Relaxed point defects in Li4Ca4Sb3As (P-62m)

Each is one defect in a periodic cell, named by the atoms that it adds and removes. Nearby atoms may have rearranged, and its site needn't be the most stable one. Unless it was free, the lattice is the bulk crystal's, which may come from another functional.

One As vacancy (As8Ca36Li36Sb27, charge +3), relaxed in r2SCAN+rVV10:
107
Lattice="0 0 13.4089 14.9336 0 0 7.4668 12.9329 0" pbc="T T T"
Sb 11.183 2.144 0.002
Sb 7.446 4.307 -0.001
Sb 11.241 10.747 -0.001
Sb 18.65 10.783 0.002
Ca 16.501 2.791 2.234
Ca 9.21 3.046 2.234
Ca 12.776 3.827 2.234
Ca 5.225 3.915 2.233
As 11.148 6.383 2.234
Ca 15.598 6.436 2.234
Ca 8.134 6.49 2.234
As 18.614 6.546 2.234
Ca 12.694 9.012 2.234
Ca 5.31 9.104 2.234
Ca 16.683 9.879 2.234
Ca 9.034 10.14 2.234
Sb 7.582 12.931 2.234
Ca 11.409 12.931 2.233
Ca 19.346 12.929 2.235
Li 1.766 -0.001 4.548
Li 14.079 1.547 4.482
Sb 11.183 2.145 4.468
Sb 3.775 2.183 4.468
Sb 7.446 4.307 4.469
Sb 14.932 4.338 4.485
Li 10.364 5.011 4.544
Li 17.811 5.039 4.486
Li 12.902 6.436 4.488
Li 5.435 6.493 4.488
Li 10.345 7.889 4.486
Li 17.831 7.917 4.545
Sb 7.466 8.59 4.486
Sb 14.913 8.621 4.469
Sb 11.243 10.748 4.468
Sb 18.651 10.783 4.466
Li 6.612 11.382 4.483
Li 6.517 1.651 4.792
Li 13.984 11.278 4.791
Li 16.812 12.93 4.768
Ca 8.997 2.676 6.725
Ca 16.511 2.742 6.722
Ca 12.733 3.831 6.722
Ca 5.225 3.918 6.747
As 11.184 6.44 6.71
Ca 8.166 6.455 6.722
Ca 15.631 6.473 6.722
As 18.651 6.488 6.709
Ca 12.692 9.011 6.747
Ca 5.265 9.099 6.721
Ca 9.045 10.187 6.723
Ca 16.465 10.253 6.724
Sb 7.498 12.931 6.719
Ca 11.838 12.93 6.728
As 14.941 12.931 6.658
Ca 19.322 12.93 6.754
Li 6.592 1.516 8.939
Li 14.066 1.562 8.939
Sb 3.761 2.179 8.939
Sb 11.183 2.168 8.937
Sb 7.46 4.315 8.939
Sb 14.933 4.342 8.938
Li 10.344 4.979 8.939
Li 17.806 5.035 8.939
Li 12.909 6.435 8.938
Li 5.442 6.495 8.938
Li 10.339 7.894 8.939
Li 17.811 7.949 8.939
Sb 7.464 8.587 8.938
Sb 14.927 8.616 8.938
Sb 11.229 10.75 8.939
Sb 18.649 10.761 8.938
Li 6.598 11.367 8.938
Li 14.058 11.413 8.939
Li 9.266 12.931 8.938
Li 16.65 12.931 8.936
Ca 4.372 -0.001 11.149
Ca 5.224 3.918 11.13
Ca 12.691 9.01 11.13
Ca 19.319 12.931 11.123
Ca 8.998 2.676 11.152
Ca 16.51 2.741 11.155
Ca 12.732 3.829 11.155
As 11.184 6.439 11.167
Ca 8.165 6.455 11.156
Ca 15.632 6.473 11.156
As 18.651 6.489 11.167
Ca 5.266 9.1 11.155
Ca 9.043 10.188 11.154
Ca 16.465 10.252 11.153
Sb 7.495 12.931 11.158
As 14.941 12.931 11.219
Li 6.517 1.652 13.085
Li 13.984 11.276 13.085
Li 16.81 12.93 13.109
Li 1.765 -0.001 13.327
Li 10.364 5.011 13.333
Li 17.831 7.917 13.332
Li 14.078 1.546 13.396
Sb 3.773 2.184 13.407
Sb 14.932 4.338 13.392
Li 17.811 5.039 13.391
Li 12.902 6.436 13.387
Li 5.435 6.493 13.388
Li 10.345 7.889 13.39
Sb 7.466 8.591 13.392
Sb 14.913 8.622 13.407
Li 6.611 11.382 13.396

One As vacancy (As8Ca36Li36Sb27, charge -1, atomic moments summing to 0.5 μB), relaxed in r2SCAN+rVV10:
107
Lattice="0 0 13.4089 14.9336 0 0 7.4668 12.9329 0" pbc="T T T"
Li 14.039 1.555 0.004
Sb 14.935 4.346 0.004
Li 2.899 5.007 0.011
Li 10.347 4.979 0.01
Li 5.456 6.457 0.015
Li 12.923 6.473 0.015
Li 10.366 7.922 0.012
Li 17.814 7.949 0.01
Sb 7.466 8.584 0.002
Li 6.571 11.373 0.004
Li 9.264 12.931 0.008
Ca 8.897 2.503 2.233
Ca 1.584 2.728 2.234
Ca 5.315 3.761 2.234
Ca 12.703 3.837 2.234
As 3.745 6.438 2.234
Ca 8.185 6.431 2.235
As 11.212 6.49 2.234
Ca 15.652 6.498 2.235
Ca 20.169 9.093 2.234
Ca 12.78 9.167 2.235
Ca 9.052 10.2 2.234
Ca 16.364 10.426 2.234
Sb 7.464 12.931 2.234
Ca 12.017 12.93 2.235
Ca 19.178 12.931 2.233
Li 6.553 1.573 4.524
Li 14.036 1.553 4.462
Sb 3.736 2.173 4.492
Sb 11.188 2.189 4.487
Sb 7.481 4.328 4.488
Sb 14.933 4.344 4.465
Li 2.898 5.006 4.457
Li 10.345 4.978 4.458
Li 5.454 6.457 4.453
Li 12.922 6.472 4.454
Li 10.365 7.923 4.457
Li 17.813 7.95 4.457
Sb 7.463 8.585 4.464
Sb 14.948 8.6 4.489
Sb 18.655 10.74 4.488
Sb 11.202 10.756 4.492
Li 6.569 11.375 4.462
Li 14.019 11.355 4.524
Li 9.263 12.931 4.46
Li 16.719 12.931 4.502
Ca 8.97 2.629 6.694
Ca 16.503 2.733 6.704
Ca 12.717 3.844 6.701
Ca 5.259 3.87 6.702
Ca 8.182 6.447 6.703
As 3.734 6.459 6.709
As 11.2 6.468 6.709
Ca 15.651 6.481 6.704
Ca 5.25 9.084 6.701
Ca 12.723 9.059 6.702
Ca 9.037 10.196 6.704
Ca 16.437 10.301 6.694
Sb 7.476 12.93 6.706
Ca 11.889 12.93 6.695
As 14.941 12.931 6.671
Ca 19.264 12.932 6.704
Li 9.156 -0.001 8.943
Li 6.605 1.49 8.936
Li 14.04 1.551 8.939
Sb 3.763 2.17 8.939
Sb 11.176 2.17 8.939
Sb 7.469 4.306 8.939
Sb 14.931 4.343 8.939
Li 2.897 5.013 8.939
Li 10.344 4.979 8.938
Li 5.45 6.462 8.938
Li 12.917 6.468 8.938
Li 10.363 7.916 8.939
Li 17.811 7.949 8.938
Sb 7.463 8.587 8.94
Sb 14.936 8.624 8.938
Sb 11.231 10.76 8.938
Sb 18.641 10.759 8.939
Li 6.572 11.377 8.939
Li 14.071 11.439 8.936
Li 9.267 12.931 8.937
Ca 8.97 2.629 11.183
Ca 16.504 2.734 11.173
Ca 12.717 3.847 11.175
Ca 5.261 3.869 11.175
Ca 8.183 6.445 11.173
As 3.734 6.457 11.167
As 11.201 6.471 11.167
Ca 15.65 6.483 11.173
Ca 5.249 9.082 11.175
Ca 12.725 9.061 11.175
Ca 9.04 10.194 11.173
Ca 16.436 10.3 11.183
Sb 7.483 12.929 11.17
Ca 11.888 12.93 11.182
As 14.939 12.931 11.205
Ca 19.269 12.931 11.174
Li 9.256 -0.001 13.372
Li 6.554 1.571 13.353
Sb 3.737 2.171 13.386
Sb 11.189 2.19 13.389
Sb 7.481 4.328 13.39
Sb 14.948 8.6 13.39
Sb 18.655 10.74 13.387
Sb 11.203 10.757 13.386
Li 14.021 11.358 13.354

One Sb vacancy (As9Ca36Li36Sb26, charge +3), relaxed in r2SCAN+rVV10:
107
Lattice="0 0 13.4089 14.9336 0 0 7.4668 12.9329 0" pbc="T T T"
Li 6.608 1.579 -0.001
Li 14.025 1.553 -0.001
Sb 3.756 2.151 0
Sb 11.193 2.18 -0.001
Sb 7.465 4.308 -0.001
Sb 14.943 4.57 0
Li 10.261 4.931 -0.001
Li 10.337 7.898 -0.001
Sb 7.45 8.607 0
Sb 11.424 10.63 0.001
Sb 18.433 10.653 0.001
Li 6.574 11.362 -0.001
As 7.468 0.008 2.23
Ca 11.781 0.013 2.234
Ca 8.966 2.642 2.244
Ca 1.589 2.723 2.235
Ca 5.27 3.841 2.244
Ca 8.16 6.445 2.242
As 3.747 6.459 2.231
As 11.191 6.461 2.231
Ca 9.033 10.187 2.236
Sb 7.471 12.928 2.207
Ca 12.72 3.833 2.258
Ca 5.255 9.101 2.259
Ca 11.89 12.93 2.257
Ca 15.733 6.389 2.386
Ca 12.599 9.051 2.39
Ca 16.471 10.426 2.389
Sb 14.936 8.62 4.398
Li 1.78 0.004 4.474
Li 9.153 0.053 4.514
Li 6.603 1.497 4.485
Li 14.038 1.535 4.473
Sb 3.765 2.164 4.46
Sb 11.174 2.178 4.46
Sb 7.465 4.309 4.463
Sb 14.942 4.305 4.489
Li 2.935 4.98 4.516
Li 10.331 4.969 4.484
Li 12.899 6.425 4.495
Li 5.465 6.463 4.484
Li 10.313 7.896 4.515
Li 17.855 7.954 4.496
Sb 7.459 8.586 4.461
Sb 11.191 10.771 4.489
Sb 18.668 10.786 4.487
Li 6.583 11.386 4.475
Li 14.05 11.484 4.495
Ca 4.417 0.013 6.702
Ca 11.804 0.029 6.703
Ca 8.96 2.641 6.702
Ca 1.589 2.693 6.703
Ca 5.273 3.848 6.702
Ca 12.713 3.816 6.703
Ca 8.165 6.44 6.702
As 11.209 6.466 6.703
Ca 15.654 6.456 6.704
As 18.664 6.47 6.703
Ca 5.271 9.1 6.703
Ca 12.699 9.08 6.702
Ca 9.004 10.204 6.702
Ca 16.451 10.328 6.701
Sb 7.467 12.93 6.703
As 14.934 12.925 6.701
Li 1.78 0.005 8.931
Li 9.152 0.052 8.891
Li 6.603 1.497 8.921
Li 14.037 1.535 8.933
Sb 3.765 2.164 8.945
Sb 11.173 2.178 8.945
Sb 7.466 4.309 8.942
Sb 14.942 4.305 8.916
Li 2.935 4.981 8.891
Li 10.331 4.969 8.922
Li 12.898 6.425 8.909
Li 5.465 6.463 8.921
Li 10.312 7.897 8.89
Li 17.855 7.954 8.91
Sb 7.459 8.586 8.944
Sb 11.19 10.772 8.915
Sb 18.667 10.786 8.915
Li 6.582 11.387 8.932
Li 14.05 11.484 8.91
Sb 14.935 8.622 9.007
Ca 15.731 6.385 11.018
Ca 12.601 9.048 11.016
Ca 16.472 10.428 11.016
Ca 12.723 3.834 11.147
Ca 20.187 9.103 11.147
Ca 11.892 12.93 11.149
As 7.468 0.009 11.173
Ca 11.777 0.01 11.172
Ca 8.967 2.642 11.163
Ca 1.587 2.724 11.17
Ca 5.27 3.841 11.161
Ca 8.16 6.446 11.165
As 3.746 6.459 11.173
As 11.191 6.46 11.174
Ca 9.032 10.189 11.17
Sb 7.467 12.928 11.199
Li 1.802 0.009 13.405
Li 9.141 0.031 13.407
Li 2.927 5 13.407
Li 12.663 6.273 13.406
Li 5.534 6.418 13.407
Li 18.107 7.828 13.406
Li 14.036 11.763 13.407

One Sb vacancy (As9Ca36Li36Sb26, charge -1, atomic moments summing to 0.5 μB), relaxed in r2SCAN+rVV10:
107
Lattice="0 0 13.4089 14.9336 0 0 7.4668 12.9329 0" pbc="T T T"
Li 1.875 0.001 0.037
Li 9.155 0.001 0.025
Li 6.604 1.487 0.011
Li 13.995 1.62 0.041
Sb 7.467 4.317 0.002
Sb 14.948 4.352 -0.001
Li 2.889 5.003 0.026
Li 10.346 4.977 0.013
Li 5.451 6.475 0.012
Li 12.918 6.46 0.012
Li 10.355 7.931 0.026
Li 17.812 7.957 0.012
Sb 7.478 8.583 -0.001
Sb 14.932 8.617 0.002
Li 21.461 11.314 0.041
Li 14.07 11.448 0.011
Ca 4.378 -0.001 2.232
As 7.452 0.001 2.233
Ca 12.009 -0.001 2.234
Ca 16.39 2.525 2.232
Ca 8.97 2.612 2.233
Ca 12.747 3.79 2.233
Ca 5.24 3.86 2.233
Ca 8.187 6.468 2.234
As 11.209 6.451 2.233
Ca 15.653 6.464 2.234
As 18.675 6.483 2.233
Ca 12.704 9.077 2.233
Ca 20.211 9.145 2.233
Ca 16.439 10.323 2.233
Ca 8.924 10.413 2.232
Li 1.872 0.002 4.426
Li 9.154 0.001 4.44
Li 13.995 1.622 4.425
Li 2.888 5.003 4.44
Li 10.355 7.932 4.439
Li 21.461 11.312 4.425
Li 6.602 1.486 4.454
Sb 3.761 2.184 4.469
Sb 11.157 2.163 4.469
Sb 7.466 4.315 4.464
Sb 14.947 4.352 4.466
Li 10.345 4.977 4.454
Li 5.451 6.474 4.455
Li 12.917 6.461 4.454
Li 17.812 7.957 4.454
Sb 7.479 8.582 4.466
Sb 14.931 8.619 4.464
Sb 11.229 10.751 4.468
Sb 18.625 10.77 4.469
Li 14.068 11.448 4.454
Sb 14.932 0.001 6.632
As 7.47 0.001 6.704
Ca 8.96 2.623 6.698
Ca 16.513 2.74 6.69
Ca 12.718 3.846 6.695
Ca 5.256 3.863 6.698
As 3.731 6.466 6.704
Ca 8.181 6.454 6.698
As 11.199 6.468 6.704
Ca 15.647 6.476 6.698
Ca 5.248 9.089 6.695
Ca 12.72 9.073 6.698
Ca 9.048 10.198 6.69
Ca 16.429 10.314 6.698
Ca 11.904 12.932 6.696
Ca 19.234 12.931 6.69
Li 1.795 0.001 8.94
Li 9.143 0.001 8.938
Li 6.607 1.484 8.936
Li 14.034 1.555 8.936
Sb 3.758 2.167 8.938
Sb 11.174 2.168 8.937
Sb 7.467 4.314 8.937
Sb 14.935 4.34 8.938
Li 2.895 5.015 8.938
Li 10.347 4.98 8.938
Li 5.448 6.473 8.937
Li 12.915 6.461 8.937
Li 10.361 7.919 8.938
Li 17.813 7.953 8.938
Sb 7.466 8.595 8.938
Sb 14.932 8.62 8.938
Sb 11.225 10.767 8.938
Sb 18.642 10.766 8.938
Li 21.5 11.38 8.936
Li 14.074 11.45 8.937
Ca 4.441 -0.001 11.179
As 7.473 0.001 11.171
Sb 14.929 0.001 11.241
Ca 8.961 2.625 11.177
Ca 16.513 2.738 11.184
Ca 12.718 3.844 11.179
Ca 5.256 3.865 11.176
Ca 8.181 6.453 11.176
As 11.199 6.466 11.17
Ca 15.648 6.477 11.176
As 18.666 6.467 11.17
Ca 5.249 9.091 11.179
Ca 12.72 9.071 11.177
Ca 9.048 10.199 11.185
Ca 16.43 10.311 11.177
Ca 19.232 12.931 11.185
Sb 3.762 2.184 13.404
Sb 11.157 2.162 13.407
Sb 11.23 10.75 13.404
Sb 18.625 10.771 13.406

One Sb vacancy (As9Ca36Li36Sb26, charge +2, atomic moments summing to 0.2 μB), relaxed in r2SCAN+rVV10:
107
Lattice="0 0 13.4089 14.9336 0 0 7.4668 12.9329 0" pbc="T T T"
Li 14.035 1.561 -0.001
Sb 7.466 4.308 -0.001
Li 10.292 4.946 -0.001
Li 2.912 5.004 -0.001
Li 6.567 11.369 -0.001
Sb 0.003 0 2.216
Ca 4.422 0.004 2.25
Ca 11.781 0.009 2.233
Ca 8.958 2.629 2.24
Ca 1.584 2.728 2.235
Ca 5.267 3.856 2.241
Ca 8.177 6.441 2.239
As 11.214 6.474 2.225
As 18.655 6.468 2.226
Ca 9.034 10.193 2.235
As 14.936 12.916 2.223
Ca 12.716 3.826 2.252
Ca 15.673 6.438 2.301
Ca 5.259 9.097 2.252
Ca 12.673 9.075 2.3
Ca 16.456 10.351 2.3
Sb 14.934 8.622 4.414
Li 1.786 0.003 4.471
Li 9.15 0.02 4.492
Li 6.604 1.489 4.48
Li 14.037 1.541 4.471
Sb 3.763 2.171 4.468
Sb 11.17 2.172 4.468
Sb 7.466 4.31 4.464
Sb 14.937 4.326 4.471
Li 2.909 4.999 4.493
Li 10.339 4.973 4.48
Li 12.907 6.446 4.481
Li 5.457 6.466 4.479
Li 10.341 7.909 4.493
Li 17.832 7.95 4.483
Sb 7.463 8.586 4.467
Sb 11.212 10.763 4.469
Sb 18.65 10.772 4.47
Li 6.576 11.385 4.471
Li 14.064 11.466 4.482
Ca 4.424 0.005 6.702
Ca 11.792 0.012 6.703
Ca 8.953 2.637 6.703
Ca 1.58 2.713 6.702
Ca 12.715 3.825 6.703
Ca 5.275 3.859 6.703
Ca 8.174 6.434 6.703
As 11.207 6.468 6.703
Ca 15.648 6.467 6.703
As 18.663 6.467 6.703
Ca 5.261 9.097 6.703
Ca 12.711 9.08 6.702
Ca 9.026 10.204 6.702
Ca 16.443 10.316 6.703
Sb 7.467 12.931 6.703
As 14.936 12.926 6.702
Li 1.786 0.003 8.934
Li 9.15 0.021 8.913
Li 6.604 1.488 8.926
Li 14.038 1.541 8.935
Sb 3.764 2.171 8.937
Sb 11.171 2.173 8.938
Sb 7.467 4.309 8.942
Sb 14.938 4.326 8.934
Li 2.91 4.999 8.913
Li 10.339 4.973 8.927
Li 12.906 6.447 8.923
Li 5.457 6.466 8.926
Li 10.341 7.91 8.913
Li 17.832 7.95 8.923
Sb 7.463 8.587 8.938
Sb 11.211 10.763 8.934
Sb 18.649 10.772 8.936
Li 6.576 11.386 8.936
Li 14.063 11.466 8.924
Sb 14.934 8.623 8.991
Ca 15.672 6.438 11.104
Ca 12.674 9.075 11.104
Ca 16.455 10.351 11.105
Sb 0.002 0 11.191
Ca 4.422 0.004 11.155
Ca 11.782 0.009 11.172
Ca 8.958 2.629 11.166
Ca 1.585 2.728 11.17
Ca 12.717 3.826 11.153
Ca 5.268 3.856 11.165
Ca 8.177 6.44 11.167
As 11.214 6.474 11.181
As 18.655 6.468 11.18
Ca 5.26 9.096 11.154
Ca 9.034 10.193 11.17
As 14.936 12.916 11.181
Li 9.144 0.014 13.407
Li 6.606 1.542 13.407
Sb 3.759 2.161 13.407
Sb 11.182 2.173 13.406
Sb 14.934 4.468 13.405
Li 12.743 6.322 13.407
Li 5.504 6.437 13.407
Li 10.348 7.908 13.407
Li 18.019 7.872 13.407
Sb 7.458 8.596 13.407
Sb 11.33 10.691 13.405
Sb 18.533 10.698 13.406
Li 14.041 11.662 13.407
Li 9.27 12.93 13.407

One Ca vacancy (As9Ca35Li36Sb27, charge -1, atomic moments summing to 0.4 μB), relaxed in r2SCAN+rVV10:
107
Lattice="0 0 13.4089 14.9336 0 0 7.4668 12.9329 0" pbc="T T T"
Li 1.812 0.011 0.008
Li 14.037 1.559 0.008
Sb 3.792 2.174 0.005
Sb 11.164 2.177 0
Sb 7.454 4.28 0.002
Sb 14.935 4.338 0.005
Li 10.358 7.914 0.011
Li 17.803 7.961 0.02
Sb 7.462 8.584 0.004
Sb 11.228 10.769 -0.001
Li 14.092 11.451 0.006
Li 16.603 12.923 0.003
Li 6.585 1.536 0.064
Li 2.964 5.008 0.112
Li 5.429 6.398 0.137
Sb 0.002 0.006 2.233
Ca 4.477 0.036 2.231
Ca 8.891 2.616 2.231
Ca 1.638 2.757 2.231
Ca 12.709 3.842 2.231
Ca 8.137 6.404 2.231
As 11.197 6.477 2.231
Ca 15.623 6.512 2.231
As 18.552 6.656 2.23
Ca 12.738 9.09 2.231
Ca 20.163 9.125 2.231
Ca 9.043 10.197 2.231
Ca 16.483 10.228 2.231
As 14.978 12.866 2.23
Ca 19.224 12.927 2.232
Li 5.431 6.395 4.324
Li 6.584 1.536 4.397
Li 2.962 5.012 4.354
Li 10.356 7.914 4.448
Li 17.804 7.962 4.44
Li 1.81 0.012 4.457
Li 14.038 1.558 4.452
Sb 3.796 2.172 4.46
Sb 11.165 2.181 4.464
Sb 7.461 4.279 4.461
Sb 14.936 4.339 4.457
Li 10.326 4.975 4.465
Li 12.91 6.469 4.465
Sb 7.46 8.583 4.459
Sb 14.915 8.628 4.483
Sb 11.229 10.771 4.462
Sb 18.644 10.779 4.484
Li 6.57 11.381 4.468
Li 14.092 11.451 4.457
Li 16.604 12.924 4.461
Sb 0.01 0.008 6.702
Ca 8.954 2.613 6.699
Ca 1.592 2.754 6.686
Ca 12.719 3.842 6.695
Ca 5.271 3.864 6.682
As 3.735 6.446 6.695
Ca 8.162 6.439 6.686
As 11.198 6.473 6.703
Ca 15.661 6.489 6.687
Ca 12.73 9.076 6.704
Ca 20.167 9.07 6.685
Ca 9.043 10.192 6.694
Ca 16.439 10.301 6.701
Ca 11.923 12.926 6.698
As 14.951 12.919 6.709
Ca 19.244 12.927 6.704
Li 1.804 0.007 8.935
Li 6.614 1.48 8.936
Li 14.045 1.561 8.933
Sb 3.77 2.167 8.934
Sb 11.177 2.176 8.937
Sb 7.467 4.307 8.937
Sb 14.939 4.344 8.935
Li 2.906 5.013 8.936
Li 10.338 4.984 8.938
Li 5.445 6.456 8.936
Li 12.921 6.467 8.937
Li 10.356 7.909 8.935
Li 17.814 7.939 8.935
Sb 7.458 8.585 8.936
Sb 14.936 8.613 8.937
Sb 11.224 10.762 8.937
Sb 18.65 10.75 8.937
Li 6.565 11.369 8.937
Li 14.086 11.444 8.937
Li 16.613 12.923 8.936
Sb 0.01 0.013 11.167
Ca 8.953 2.614 11.173
Ca 1.591 2.755 11.184
Ca 12.718 3.84 11.176
Ca 5.269 3.864 11.189
As 3.736 6.448 11.175
Ca 8.159 6.438 11.186
As 11.195 6.472 11.167
Ca 15.662 6.488 11.186
Ca 12.73 9.074 11.169
Ca 20.167 9.071 11.188
Ca 9.039 10.194 11.177
Ca 16.438 10.3 11.171
Ca 11.922 12.926 11.177
As 14.95 12.917 11.162
Ca 19.243 12.925 11.169
Li 10.325 4.974 13.407
Li 12.909 6.468 13.406
Sb 14.916 8.627 13.391
Sb 18.645 10.778 13.39
Li 21.504 11.384 13.404

One interstitial As atom (As10Ca36Li36Sb27, charge +1), loosely relaxed in r2SCAN+rVV10:
109
Lattice="0 0 13.4089 14.9336 0 0 7.4668 12.9329 0" pbc="T T T"
Li 14.021 1.561 0.002
Li 5.439 6.477 0.002
Li 21.503 11.39 -0.001
Li 14.101 11.528 0.138
Sb 0.043 0.002 2.235
Ca 11.665 0.016 2.235
As 6.461 0.903 2.24
Ca 8.916 2.601 2.232
Ca 16.48 2.789 2.235
Ca 5.32 3.792 2.235
Ca 12.687 3.843 2.235
Ca 8.17 6.438 2.233
Ca 15.597 6.444 2.232
As 11.18 6.468 2.234
As 18.627 6.506 2.233
Ca 12.696 9.049 2.234
Ca 5.284 9.097 2.234
Ca 16.657 9.861 2.237
Ca 9.004 10.13 2.235
As 15.913 12.583 2.235
Ca 11.284 12.888 2.232
Li 14.096 11.539 4.317
Li 14.024 1.556 4.47
Sb 3.701 2.207 4.505
Sb 11.178 2.198 4.491
Sb 14.92 4.35 4.479
Sb 7.47 4.356 4.511
Li 10.33 4.991 4.477
Li 17.806 5.037 4.464
Li 5.44 6.475 4.465
Li 12.888 6.469 4.478
Li 10.345 7.91 4.482
Li 17.823 7.911 4.544
Sb 7.448 8.585 4.479
Sb 14.901 8.604 4.471
Sb 11.207 10.743 4.475
Sb 18.68 10.748 4.502
Li 21.504 11.389 4.47
Li 1.722 0.005 4.555
Li 9.297 0.021 4.661
Li 6.537 1.658 4.728
As 7.469 0.033 6.693
Ca 11.806 0.011 6.73
Sb 14.933 0.006 6.727
Ca 8.983 2.672 6.724
Ca 16.472 2.759 6.741
Ca 5.235 3.905 6.736
Ca 12.701 3.862 6.707
Ca 8.187 6.477 6.723
As 11.196 6.485 6.712
Ca 15.616 6.502 6.717
As 18.639 6.472 6.71
Ca 5.25 9.087 6.727
Ca 12.716 9.093 6.701
Ca 9.04 10.197 6.713
Ca 16.41 10.309 6.694
Ca 11.883 12.921 6.703
Li 1.8 0.005 8.938
Li 9.147 0.019 8.937
Li 6.599 1.512 8.94
Li 14.023 1.571 8.94
Sb 3.751 2.178 8.938
Sb 11.175 2.188 8.936
Sb 7.455 4.336 8.937
Sb 14.905 4.364 8.938
Li 10.345 5.008 8.939
Li 17.802 5.041 8.938
Li 5.436 6.491 8.938
Li 12.899 6.49 8.937
Li 10.367 7.933 8.939
Li 17.784 7.97 8.942
Sb 7.463 8.604 8.935
Sb 14.919 8.644 8.939
Sb 11.226 10.774 8.939
Sb 18.622 10.767 8.938
Li 21.497 11.377 8.937
Li 14.068 11.467 8.939
Ca 11.8 0.011 11.145
Sb 14.926 0.006 11.149
Ca 16.471 2.754 11.136
Ca 5.234 3.909 11.143
Ca 5.255 9.092 11.149
As 7.468 0.031 11.186
Ca 8.981 2.671 11.153
Ca 12.701 3.862 11.169
Ca 8.185 6.476 11.156
As 11.195 6.484 11.165
Ca 15.613 6.501 11.164
As 18.638 6.478 11.164
Ca 12.716 9.092 11.176
Ca 9.039 10.197 11.163
Ca 16.41 10.307 11.182
Ca 11.884 12.922 11.175
Li 9.296 0.024 13.22
Li 6.538 1.654 13.157
Li 1.718 0.003 13.321
Li 17.822 7.915 13.335
Sb 3.696 2.208 13.373
Sb 11.179 2.197 13.385
Sb 14.919 4.347 13.398
Sb 7.467 4.356 13.367
Li 10.331 4.99 13.399
Li 17.808 5.035 13.407
Li 12.889 6.468 13.4
Li 10.345 7.912 13.395
Sb 7.447 8.59 13.401
Sb 14.901 8.608 13.406
Sb 11.207 10.743 13.401
Sb 18.673 10.75 13.38

One interstitial As atom (As10Ca36Li36Sb27, charge +3), loosely relaxed in r2SCAN+rVV10:
109
Lattice="0 0 13.4089 14.9336 0 0 7.4668 12.9329 0" pbc="T T T"
As 6.47 1.325 2.241
Ca 9.079 2.723 2.232
Ca 16.498 2.741 2.228
Ca 12.745 3.797 2.231
Ca 5.245 3.953 2.231
Ca 8.212 6.429 2.232
As 11.218 6.426 2.232
Ca 15.615 6.43 2.227
As 18.62 6.518 2.23
Ca 12.749 9.034 2.23
Ca 5.311 9.063 2.231
Ca 16.649 9.919 2.228
Ca 9.061 10.083 2.231
As 15.535 12.595 2.226
Sb 7.562 12.879 2.233
Ca 11.384 12.861 2.228
Ca 19.236 12.898 2.23
Li 14.072 1.505 4.477
Sb 11.198 2.146 4.478
Sb 3.741 2.194 4.474
Sb 7.459 4.332 4.488
Sb 14.97 4.293 4.478
Li 10.382 4.971 4.493
Li 17.82 5.038 4.485
Li 12.912 6.444 4.48
Li 5.433 6.473 4.496
Li 10.39 7.877 4.49
Li 17.833 7.906 4.532
Sb 7.483 8.509 4.49
Sb 14.939 8.569 4.473
Sb 11.249 10.724 4.469
Sb 18.7 10.716 4.477
Li 6.604 11.355 4.474
Li 14.112 11.412 4.472
Li 9.233 12.888 4.551
Li 16.751 12.883 4.608
Li 6.597 1.565 4.793
Ca 9.018 2.625 6.733
Ca 12.734 3.807 6.717
As 11.227 6.439 6.702
As 3.73 6.454 6.709
Ca 15.645 6.451 6.726
Ca 12.743 9.05 6.713
Ca 5.28 9.061 6.728
Ca 9.08 10.16 6.717
Ca 16.465 10.252 6.71
Sb 7.497 12.899 6.719
Ca 11.908 12.884 6.721
As 14.977 12.906 6.699
Ca 19.288 12.898 6.726
Ca 16.496 2.714 6.775
Ca 5.242 3.892 6.759
Ca 8.223 6.444 6.757
Li 6.632 1.467 8.938
Li 14.047 1.52 8.94
Sb 3.782 2.146 8.939
Sb 11.2 2.141 8.934
Sb 7.486 4.291 8.931
Sb 14.928 4.323 8.936
Li 10.383 4.964 8.934
Li 17.822 5.018 8.938
Li 12.931 6.443 8.934
Li 5.462 6.472 8.936
Li 10.403 7.897 8.933
Li 17.818 7.933 8.939
Sb 7.495 8.575 8.931
Sb 14.949 8.596 8.936
Sb 11.258 10.735 8.936
Sb 18.665 10.731 8.934
Li 6.6 11.341 8.932
Li 14.104 11.415 8.935
Li 9.289 12.892 8.94
Li 16.65 12.903 8.935
Ca 9.016 2.628 11.139
Ca 16.49 2.712 11.104
Ca 5.248 3.894 11.118
Ca 8.222 6.443 11.113
Ca 5.282 9.063 11.139
Ca 19.287 12.9 11.144
Ca 12.727 3.815 11.153
As 11.222 6.442 11.165
As 3.731 6.456 11.162
Ca 15.646 6.455 11.151
Ca 12.748 9.044 11.158
Ca 9.08 10.154 11.153
Ca 16.466 10.248 11.16
Sb 7.498 12.891 11.156
Ca 11.911 12.885 11.151
As 14.98 12.907 11.173
Li 6.599 1.562 13.095
Li 17.834 7.908 13.343
Li 9.232 12.882 13.323
Li 16.745 12.888 13.258
Li 14.07 1.508 13.392
Sb 11.197 2.143 13.397
Sb 3.74 2.193 13.389
Sb 7.463 4.335 13.387
Sb 14.964 4.288 13.391
Li 10.38 4.974 13.383
Li 17.824 5.035 13.383
Li 12.916 6.441 13.395
Li 5.435 6.476 13.377
Li 10.389 7.88 13.377
Sb 7.481 8.512 13.384
Sb 14.942 8.575 13.396
Sb 11.252 10.721 13.399
Sb 18.699 10.718 13.392
Li 6.607 11.356 13.396
Li 14.117 11.398 13.389
